Relaxed structures: Fm-3m CaO(100) on P-3m1 CaMg2Bi2(0001)

5 cells of CaO(100) on 3 of CaMg2Bi2(0001), with [001] along [11-20]; the film is strained by +2.6% and −1.2% in the plane and −0.1% along its normal. The learned potential PET-MAD placed the film on the substrate, for up to three pairs of terminations. DFT then relaxed up to 6 Å on each side of the interface, with the rest of the substrate held and the rest of the film rigid, and the same atoms of each slab alone.

The strained slab of Fm-3m CaO(100) alone (40 Ca and 40 O atoms), relaxed in r2SCAN+rVV10:
80
Lattice="4.7341 0 0 -2.367 12.2996 0 0 0 30.24" pbc="T T F"
Ca 0.002 0.84 6.796
O 2.369 0.839 6.816
O 0.002 3.299 6.816
Ca 2.369 3.299 6.796
Ca 0.002 5.759 6.796
O 2.369 5.758 6.816
O 0.002 8.218 6.816
Ca 2.369 8.219 6.796
Ca 0.002 10.679 6.796
O 2.369 10.678 6.816
O 0.002 0.84 9.137
Ca 2.369 0.84 9.147
Ca 0.002 3.299 9.147
O 2.369 3.299 9.137
O 0.002 5.759 9.137
Ca 2.369 5.759 9.147
Ca 0.002 8.219 9.147
O 2.369 8.219 9.137
O 0.002 10.679 9.137
Ca 2.369 10.679 9.147
Ca 0.002 0.84 11.528
O 2.369 0.84 11.528
O 0.002 3.3 11.528
Ca 2.369 3.3 11.528
Ca 0.002 5.76 11.528
O 2.369 5.76 11.528
O 0.002 8.22 11.528
Ca 2.369 8.22 11.528
Ca 0.002 10.68 11.528
O 2.369 10.68 11.528
O 0.002 0.84 13.923
Ca 2.369 0.84 13.923
Ca 0.002 3.3 13.923
O 2.369 3.3 13.923
O 0.002 5.76 13.923
Ca 2.369 5.76 13.923
Ca 0.002 8.22 13.923
O 2.369 8.22 13.923
O 0.002 10.68 13.923
Ca 2.369 10.68 13.923
Ca 0.002 0.84 16.318
O 2.369 0.84 16.318
O 0.002 3.3 16.318
Ca 2.369 3.3 16.318
Ca 0.002 5.76 16.318
O 2.369 5.76 16.318
O 0.002 8.22 16.318
Ca 2.369 8.22 16.318
Ca 0.002 10.68 16.318
O 2.369 10.68 16.318
O 0.002 0.84 18.713
Ca 2.369 0.84 18.713
Ca 0.002 3.3 18.713
O 2.369 3.3 18.713
O 0.002 5.76 18.713
Ca 2.369 5.76 18.713
Ca 0.002 8.22 18.713
O 2.369 8.22 18.713
O 0.002 10.68 18.713
Ca 2.369 10.68 18.713
Ca 0.003 0.841 21.098
O 2.369 0.839 21.089
O 0.002 3.299 21.089
Ca 2.37 3.301 21.098
Ca 0.003 5.761 21.098
O 2.369 5.758 21.089
O 0.002 8.218 21.089
Ca 2.37 8.221 21.098
Ca 0.003 10.681 21.098
O 2.369 10.678 21.089
O 0.002 0.836 23.425
O 2.369 3.296 23.425
O 0.002 5.756 23.425
O 2.369 8.216 23.425
O 0.002 10.676 23.425
Ca 2.37 0.838 23.455
Ca 0.003 3.298 23.455
Ca 2.37 5.758 23.455
Ca 0.003 8.218 23.455
Ca 2.37 10.678 23.455
